Relaxed crystal structures

La23PtAl72 (P-6m2), relaxed in r2SCAN:
{"group": "P-6m2", "cell": {"a": 13.334, "c": 13.776}, "sites": [["La", "1a", 0, 0, 0], ["La", "2g", 0, 0, 0.3382], ["La", "2h", "1/3", "2/3", 0.1542], ["La", "3j", 0.4997, 0.5003, 0], ["La", "3k", 0.8331, 0.1669, 0.5], ["La", "6n", 0.5022, 0.4978, 0.3306], ["La", "6n", 0.8333, 0.1667, 0.1702], ["Pt", "1d", "1/3", "2/3", 0.5], ["Al", "3j", 0.2316, 0.7684, 0], ["Al", "3j", 0.7357, 0.2643, 0], ["Al", "3k", 0.1038, 0.8962, 0.5], ["Al", "3k", 0.5986, 0.4014, 0.5], ["Al", "6l", 0.0276, 0.2625, 0], ["Al", "6m", 0.1039, 0.4168, 0.5], ["Al", "6n", 0.1003, 0.8997, 0.1694], ["Al", "6n", 0.2516, 0.7484, 0.3421], ["Al", "6n", 0.5989, 0.4011, 0.166], ["Al", "6n", 0.7346, 0.2654, 0.3339], ["Al", "12o", 0.0365, 0.277, 0.336], ["Al", "12o", 0.1007, 0.4051, 0.1679]]}

La23HfAl72 (P-6m2), relaxed in r2SCAN:
{"group": "P-6m2", "cell": {"a": 13.341, "c": 13.789}, "sites": [["La", "1a", 0, 0, 0], ["La", "2g", 0, 0, 0.3376], ["La", "2h", "1/3", "2/3", 0.1626], ["La", "3j", 0.4999, 0.5001, 0], ["La", "3k", 0.8333, 0.1667, 0.5], ["La", "6n", 0.5005, 0.4995, 0.3324], ["La", "6n", 0.8334, 0.1666, 0.1688], ["Hf", "1d", "1/3", "2/3", 0.5], ["Al", "3j", 0.2338, 0.7662, 0], ["Al", "3j", 0.7353, 0.2647, 0], ["Al", "3k", 0.1032, 0.8968, 0.5], ["Al", "3k", 0.5984, 0.4016, 0.5], ["Al", "6l", 0.0296, 0.2645, 0], ["Al", "6m", 0.1048, 0.4146, 0.5], ["Al", "6n", 0.0994, 0.9006, 0.1682], ["Al", "6n", 0.2417, 0.7583, 0.3368], ["Al", "6n", 0.5986, 0.4014, 0.1662], ["Al", "6n", 0.7347, 0.2653, 0.3337], ["Al", "12o", 0.0342, 0.2724, 0.3349], ["Al", "12o", 0.0999, 0.4036, 0.1676]]}

La23CoAl72 (P-6m2), relaxed in r2SCAN:
{"group": "P-6m2", "cell": {"a": 13.33, "c": 13.791}, "sites": [["La", "1a", 0, 0, 0], ["La", "2g", 0, 0, 0.3384], ["La", "2h", "1/3", "2/3", 0.1575], ["La", "3j", 0.4998, 0.5002, 0], ["La", "3k", 0.8331, 0.1669, 0.5], ["La", "6n", 0.5016, 0.4984, 0.3312], ["La", "6n", 0.8334, 0.1666, 0.1697], ["Co", "1d", "1/3", "2/3", 0.5], ["Al", "3j", 0.2325, 0.7675, 0], ["Al", "3j", 0.7356, 0.2644, 0], ["Al", "3k", 0.104, 0.896, 0.5], ["Al", "3k", 0.5985, 0.4015, 0.5], ["Al", "6l", 0.0282, 0.2631, 0], ["Al", "6m", 0.1055, 0.4176, 0.5], ["Al", "6n", 0.0998, 0.9002, 0.1689], ["Al", "6n", 0.2471, 0.7529, 0.3394], ["Al", "6n", 0.5988, 0.4012, 0.166], ["Al", "6n", 0.7346, 0.2654, 0.3338], ["Al", "12o", 0.0358, 0.2753, 0.3354], ["Al", "12o", 0.1004, 0.4045, 0.1678]]}

La23CoAl72 (P-6m2), no spin, relaxed in r2SCAN:
{"group": "P-6m2", "cell": {"a": 13.319, "c": 13.78}, "sites": [["La", "1a", 0, 0, 0], ["La", "2g", 0, 0, 0.3393], ["La", "2h", "1/3", "2/3", 0.1541], ["La", "3j", 0.4998, 0.5002, 0], ["La", "3k", 0.833, 0.167, 0.5], ["La", "6n", 0.5021, 0.4979, 0.3305], ["La", "6n", 0.8334, 0.1666, 0.1705], ["Co", "1d", "1/3", "2/3", 0.5], ["Al", "3j", 0.2316, 0.7684, 0], ["Al", "3j", 0.7358, 0.2642, 0], ["Al", "3k", 0.1048, 0.8952, 0.5], ["Al", "3k", 0.5985, 0.4015, 0.5], ["Al", "6l", 0.0275, 0.2623, 0], ["Al", "6m", 0.1073, 0.4215, 0.5], ["Al", "6n", 0.1001, 0.8999, 0.1696], ["Al", "6n", 0.2518, 0.7482, 0.3415], ["Al", "6n", 0.5989, 0.4011, 0.1659], ["Al", "6n", 0.7346, 0.2654, 0.334], ["Al", "12o", 0.037, 0.2779, 0.3363], ["Al", "12o", 0.1008, 0.4051, 0.168]]}

La23AgAl72 (P-6m2), relaxed in r2SCAN:
{"group": "P-6m2", "cell": {"a": 13.392, "c": 13.774}, "sites": [["La", "1a", 0, 0, 0], ["La", "2g", 0, 0, 0.3346], ["La", "2h", "1/3", "2/3", 0.1629], ["La", "3j", 0.4998, 0.5002, 0], ["La", "3k", 0.8331, 0.1669, 0.5], ["La", "6n", 0.5011, 0.4989, 0.3326], ["La", "6n", 0.8333, 0.1667, 0.1679], ["Ag", "1d", "1/3", "2/3", 0.5], ["Al", "3j", 0.2339, 0.7661, 0], ["Al", "3j", 0.735, 0.265, 0], ["Al", "3k", 0.1002, 0.8998, 0.5], ["Al", "3k", 0.5988, 0.4012, 0.5], ["Al", "6l", 0.0297, 0.2648, 0], ["Al", "6m", 0.0997, 0.4056, 0.5], ["Al", "6n", 0.0997, 0.9003, 0.1679], ["Al", "6n", 0.24, 0.76, 0.3371], ["Al", "6n", 0.5989, 0.4011, 0.1665], ["Al", "6n", 0.7346, 0.2654, 0.3335], ["Al", "12o", 0.0324, 0.2693, 0.3342], ["Al", "12o", 0.0996, 0.4033, 0.1674]]}

La23AgAl72 (P-6m2), relaxed in PBEsol:
{"group": "P-6m2", "cell": {"a": 13.139, "c": 13.802}, "sites": [["La", "1a", 0, 0, 0], ["La", "2g", 0, 0, 0.3364], ["La", "2h", "1/3", "2/3", 0.1594], ["La", "3j", 0.4997, 0.5003, 0], ["La", "3k", 0.8331, 0.1669, 0.5], ["La", "6n", 0.5014, 0.4986, 0.3317], ["La", "6n", 0.8333, 0.1667, 0.1687], ["Ag", "1d", "1/3", "2/3", 0.5], ["Al", "3j", 0.2343, 0.7657, 0], ["Al", "3j", 0.7372, 0.2628, 0], ["Al", "3k", 0.0999, 0.9001, 0.5], ["Al", "3k", 0.5969, 0.4031, 0.5], ["Al", "6l", 0.0249, 0.2614, 0], ["Al", "6m", 0.0998, 0.4114, 0.5], ["Al", "6n", 0.0975, 0.9025, 0.168], ["Al", "6n", 0.2448, 0.7552, 0.3376], ["Al", "6n", 0.5971, 0.4029, 0.1662], ["Al", "6n", 0.7363, 0.2637, 0.3337], ["Al", "12o", 0.0298, 0.269, 0.3345], ["Al", "12o", 0.0978, 0.4046, 0.1672]]}

La23RhAl72 (P-6m2), relaxed in PBEsol:
{"group": "P-6m2", "cell": {"a": 13.082, "c": 13.815}, "sites": [["La", "1a", 0, 0, 0], ["La", "2g", 0, 0, 0.3398], ["La", "2h", "1/3", "2/3", 0.1534], ["La", "3j", 0.4996, 0.5004, 0], ["La", "3k", 0.8331, 0.1669, 0.5], ["La", "6n", 0.502, 0.498, 0.3302], ["La", "6n", 0.8334, 0.1666, 0.1707], ["Rh", "1d", "1/3", "2/3", 0.5], ["Al", "3j", 0.2322, 0.7678, 0], ["Al", "3j", 0.7379, 0.2621, 0], ["Al", "3k", 0.1031, 0.8969, 0.5], ["Al", "3k", 0.5967, 0.4033, 0.5], ["Al", "6l", 0.0225, 0.2591, 0], ["Al", "6m", 0.1052, 0.4227, 0.5], ["Al", "6n", 0.0978, 0.9022, 0.169], ["Al", "6n", 0.253, 0.747, 0.341], ["Al", "6n", 0.5972, 0.4028, 0.1657], ["Al", "6n", 0.7364, 0.2636, 0.3341], ["Al", "12o", 0.0329, 0.2748, 0.3361], ["Al", "12o", 0.0984, 0.4057, 0.1676]]}

La23PtAl72 (P-6m2), relaxed in PBEsol:
{"group": "P-6m2", "cell": {"a": 13.091, "c": 13.819}, "sites": [["La", "1a", 0, 0, 0], ["La", "2g", 0, 0, 0.3395], ["La", "2h", "1/3", "2/3", 0.1533], ["La", "3j", 0.4996, 0.5004, 0], ["La", "3k", 0.8331, 0.1669, 0.5], ["La", "6n", 0.5022, 0.4978, 0.33], ["La", "6n", 0.8333, 0.1667, 0.1705], ["Pt", "1d", "1/3", "2/3", 0.5], ["Al", "3j", 0.2321, 0.7679, 0], ["Al", "3j", 0.7378, 0.2622, 0], ["Al", "3k", 0.1031, 0.8969, 0.5], ["Al", "3k", 0.5967, 0.4033, 0.5], ["Al", "6l", 0.0227, 0.2591, 0], ["Al", "6m", 0.1036, 0.4214, 0.5], ["Al", "6n", 0.0976, 0.9024, 0.1689], ["Al", "6n", 0.2533, 0.7467, 0.3412], ["Al", "6n", 0.5972, 0.4028, 0.1658], ["Al", "6n", 0.7363, 0.2637, 0.3341], ["Al", "12o", 0.0325, 0.2742, 0.3359], ["Al", "12o", 0.0982, 0.4054, 0.1674]]}

La23HgAl72 (P-6m2), relaxed in PBEsol:
{"group": "P-6m2", "cell": {"a": 13.151, "c": 13.82}, "sites": [["La", "1a", 0, 0, 0], ["La", "2g", 0, 0, 0.3354], ["La", "2h", "1/3", "2/3", 0.1596], ["La", "3j", 0.4998, 0.5002, 0], ["La", "3k", 0.8332, 0.1668, 0.5], ["La", "6n", 0.5014, 0.4986, 0.3316], ["La", "6n", 0.8333, 0.1667, 0.1682], ["Hg", "1d", "1/3", "2/3", 0.5], ["Al", "3j", 0.2344, 0.7656, 0], ["Al", "3j", 0.7369, 0.2631, 0], ["Al", "3k", 0.0992, 0.9008, 0.5], ["Al", "3k", 0.5969, 0.4031, 0.5], ["Al", "6l", 0.0251, 0.2616, 0], ["Al", "6m", 0.0974, 0.4083, 0.5], ["Al", "6n", 0.0974, 0.9026, 0.1677], ["Al", "6n", 0.2432, 0.7568, 0.3364], ["Al", "6n", 0.5971, 0.4029, 0.1663], ["Al", "6n", 0.7364, 0.2636, 0.3336], ["Al", "12o", 0.0289, 0.2675, 0.3341], ["Al", "12o", 0.0974, 0.4042, 0.1669]]}

BaLa23Al72 (P-6m2), no spin, relaxed in r2SCAN:
{"group": "P-6m2", "cell": {"a": 13.471, "c": 13.801}, "sites": [["La", "1a", 0, 0, 0], ["La", "2g", 0, 0, 0.3311], ["La", "2h", "1/3", "2/3", 0.1676], ["La", "3j", 0.5, 0.5, 0], ["La", "3k", 0.8333, 0.1667, 0.5], ["La", "6n", 0.5001, 0.4999, 0.3335], ["La", "6n", 0.8333, 0.1667, 0.1657], ["Ba", "1d", "1/3", "2/3", 0.5], ["Al", "3j", 0.2348, 0.7652, 0], ["Al", "3j", 0.7343, 0.2657, 0], ["Al", "3k", 0.0966, 0.9034, 0.5], ["Al", "3k", 0.5989, 0.4011, 0.5], ["Al", "6l", 0.0309, 0.2655, 0], ["Al", "6m", 0.0958, 0.3954, 0.5], ["Al", "6n", 0.0985, 0.9015, 0.1662], ["Al", "6n", 0.2316, 0.7684, 0.3318], ["Al", "6n", 0.5988, 0.4012, 0.1668], ["Al", "6n", 0.7346, 0.2654, 0.3332], ["Al", "12o", 0.029, 0.2621, 0.3327], ["Al", "12o", 0.098, 0.4004, 0.1662]]}

La23FeAl72 (P-6m2), relaxed in r2SCAN:
{"group": "P-6m2", "cell": {"a": 13.345, "c": 13.784}, "sites": [["La", "1a", 0, 0, 0], ["La", "2g", 0, 0, 0.3376], ["La", "2h", "1/3", "2/3", 0.1592], ["La", "3j", 0.4998, 0.5002, 0], ["La", "3k", 0.8332, 0.1668, 0.5], ["La", "6n", 0.5014, 0.4986, 0.3317], ["La", "6n", 0.8334, 0.1666, 0.1693], ["Fe", "1d", "1/3", "2/3", 0.5], ["Al", "3j", 0.233, 0.767, 0], ["Al", "3j", 0.7354, 0.2646, 0], ["Al", "3k", 0.1033, 0.8967, 0.5], ["Al", "3k", 0.5985, 0.4015, 0.5], ["Al", "6l", 0.0288, 0.2638, 0], ["Al", "6m", 0.1043, 0.4148, 0.5], ["Al", "6n", 0.0998, 0.9002, 0.1687], ["Al", "6n", 0.2451, 0.7549, 0.3388], ["Al", "6n", 0.5988, 0.4012, 0.1661], ["Al", "6n", 0.7346, 0.2654, 0.3337], ["Al", "12o", 0.0351, 0.2741, 0.3352], ["Al", "12o", 0.1003, 0.4042, 0.1677]]}

La23PdAl72 (P-6m2), relaxed in r2SCAN:
{"group": "P-6m2", "cell": {"a": 13.362, "c": 13.754}, "sites": [["La", "1a", 0, 0, 0], ["La", "2g", 0, 0, 0.3365], ["La", "2h", "1/3", "2/3", 0.1586], ["La", "3j", 0.4997, 0.5003, 0], ["La", "3k", 0.8331, 0.1669, 0.5], ["La", "6n", 0.5018, 0.4982, 0.3318], ["La", "6n", 0.8334, 0.1666, 0.1692], ["Pd", "1d", "1/3", "2/3", 0.5], ["Al", "3j", 0.2329, 0.7671, 0], ["Al", "3j", 0.7354, 0.2646, 0], ["Al", "3k", 0.1019, 0.8981, 0.5], ["Al", "3k", 0.5987, 0.4013, 0.5], ["Al", "6l", 0.0288, 0.264, 0], ["Al", "6m", 0.102, 0.4114, 0.5], ["Al", "6n", 0.1002, 0.8998, 0.1688], ["Al", "6n", 0.2466, 0.7534, 0.3408], ["Al", "6n", 0.5989, 0.4011, 0.1662], ["Al", "6n", 0.7346, 0.2654, 0.3337], ["Al", "12o", 0.0348, 0.2737, 0.3354], ["Al", "12o", 0.1006, 0.4047, 0.1681]]}

La23AuAl72 (P-6m2), relaxed in r2SCAN:
{"group": "P-6m2", "cell": {"a": 13.372, "c": 13.774}, "sites": [["La", "1a", 0, 0, 0], ["La", "2g", 0, 0, 0.3356], ["La", "2h", "1/3", "2/3", 0.1596], ["La", "3j", 0.4998, 0.5002, 0], ["La", "3k", 0.8331, 0.1669, 0.5], ["La", "6n", 0.5017, 0.4983, 0.3318], ["La", "6n", 0.8333, 0.1667, 0.1687], ["Au", "1d", "1/3", "2/3", 0.5], ["Al", "3j", 0.2331, 0.7669, 0], ["Al", "3j", 0.7352, 0.2648, 0], ["Al", "3k", 0.1013, 0.8987, 0.5], ["Al", "3k", 0.5987, 0.4013, 0.5], ["Al", "6l", 0.029, 0.2641, 0], ["Al", "6m", 0.0998, 0.4081, 0.5], ["Al", "6n", 0.1001, 0.8999, 0.1684], ["Al", "6n", 0.2442, 0.7558, 0.3395], ["Al", "6n", 0.5989, 0.4011, 0.1664], ["Al", "6n", 0.7346, 0.2654, 0.3337], ["Al", "12o", 0.0338, 0.272, 0.3347], ["Al", "12o", 0.1002, 0.4042, 0.1676]]}

La23ZrAl72 (P-6m2), relaxed in r2SCAN:
{"group": "P-6m2", "cell": {"a": 13.352, "c": 13.787}, "sites": [["La", "1a", 0, 0, 0], ["La", "2g", 0, 0, 0.3371], ["La", "2h", "1/3", "2/3", 0.1633], ["La", "3j", 0.5, 0.5, 0], ["La", "3k", 0.8333, 0.1667, 0.5], ["La", "6n", 0.5004, 0.4996, 0.3326], ["La", "6n", 0.8334, 0.1666, 0.1686], ["Zr", "1d", "1/3", "2/3", 0.5], ["Al", "3j", 0.234, 0.766, 0], ["Al", "3j", 0.7353, 0.2647, 0], ["Al", "3k", 0.1026, 0.8974, 0.5], ["Al", "3k", 0.5984, 0.4016, 0.5], ["Al", "6l", 0.0298, 0.2647, 0], ["Al", "6m", 0.104, 0.4128, 0.5], ["Al", "6n", 0.0994, 0.9006, 0.168], ["Al", "6n", 0.2409, 0.7591, 0.3365], ["Al", "6n", 0.5986, 0.4014, 0.1662], ["Al", "6n", 0.7347, 0.2653, 0.3336], ["Al", "12o", 0.0339, 0.2717, 0.3348], ["Al", "12o", 0.0998, 0.4034, 0.1676]]}

SrLa23Al72 (P-6m2), relaxed in r2SCAN:
{"group": "P-6m2", "cell": {"a": 13.441, "c": 13.798}, "sites": [["Sr", "1a", 0, 0, 0], ["La", "1d", "1/3", "2/3", 0.5], ["La", "2g", 0, 0, 0.3328], ["La", "2h", "1/3", "2/3", 0.1676], ["La", "3j", 0.5001, 0.4999, 0], ["La", "3k", 0.8334, 0.1666, 0.5], ["La", "6n", 0.5, 0.5, 0.3337], ["La", "6n", 0.8332, 0.1668, 0.1666], ["Al", "3j", 0.2355, 0.7645, 0], ["Al", "3j", 0.7345, 0.2655, 0], ["Al", "3k", 0.0986, 0.9014, 0.5], ["Al", "3k", 0.5988, 0.4012, 0.5], ["Al", "6l", 0.0318, 0.2677, 0], ["Al", "6m", 0.0986, 0.4012, 0.5], ["Al", "6n", 0.0999, 0.9001, 0.1672], ["Al", "6n", 0.2347, 0.7653, 0.3334], ["Al", "6n", 0.5987, 0.4013, 0.1667], ["Al", "6n", 0.7346, 0.2654, 0.3333], ["Al", "12o", 0.0307, 0.2656, 0.3335], ["Al", "12o", 0.0992, 0.4027, 0.1669]]}

La23NbAl72 (P-6m2), no spin, relaxed in r2SCAN:
{"group": "P-6m2", "cell": {"a": 13.321, "c": 13.785}, "sites": [["La", "1a", 0, 0, 0], ["La", "2g", 0, 0, 0.3384], ["La", "2h", "1/3", "2/3", 0.1614], ["La", "3j", 0.4999, 0.5001, 0], ["La", "3k", 0.8332, 0.1668, 0.5], ["La", "6n", 0.5008, 0.4992, 0.3321], ["La", "6n", 0.8334, 0.1666, 0.1695], ["Nb", "1d", "1/3", "2/3", 0.5], ["Al", "3j", 0.2336, 0.7664, 0], ["Al", "3j", 0.7355, 0.2645, 0], ["Al", "3k", 0.1041, 0.8959, 0.5], ["Al", "3k", 0.5983, 0.4017, 0.5], ["Al", "6l", 0.0291, 0.2642, 0], ["Al", "6m", 0.1058, 0.4175, 0.5], ["Al", "6n", 0.0997, 0.9003, 0.1686], ["Al", "6n", 0.2438, 0.7562, 0.338], ["Al", "6n", 0.5987, 0.4013, 0.166], ["Al", "6n", 0.7347, 0.2653, 0.3338], ["Al", "12o", 0.0352, 0.2743, 0.3354], ["Al", "12o", 0.1003, 0.4043, 0.1678]]}

La23TaAl72 (P-6m2), no spin, relaxed in r2SCAN:
{"group": "P-6m2", "cell": {"a": 13.316, "c": 13.784}, "sites": [["La", "1a", 0, 0, 0], ["La", "2g", 0, 0, 0.3388], ["La", "2h", "1/3", "2/3", 0.1607], ["La", "3j", 0.4999, 0.5001, 0], ["La", "3k", 0.8332, 0.1668, 0.5], ["La", "6n", 0.5008, 0.4992, 0.3319], ["La", "6n", 0.8334, 0.1666, 0.1697], ["Ta", "1d", "1/3", "2/3", 0.5], ["Al", "3j", 0.2333, 0.7667, 0], ["Al", "3j", 0.7356, 0.2644, 0], ["Al", "3k", 0.1047, 0.8953, 0.5], ["Al", "3k", 0.5983, 0.4017, 0.5], ["Al", "6l", 0.0289, 0.264, 0], ["Al", "6m", 0.1066, 0.4192, 0.5], ["Al", "6n", 0.0997, 0.9003, 0.1687], ["Al", "6n", 0.2445, 0.7555, 0.3383], ["Al", "6n", 0.5986, 0.4014, 0.166], ["Al", "6n", 0.7347, 0.2653, 0.3338], ["Al", "12o", 0.0355, 0.275, 0.3356], ["Al", "12o", 0.1003, 0.4045, 0.1678]]}
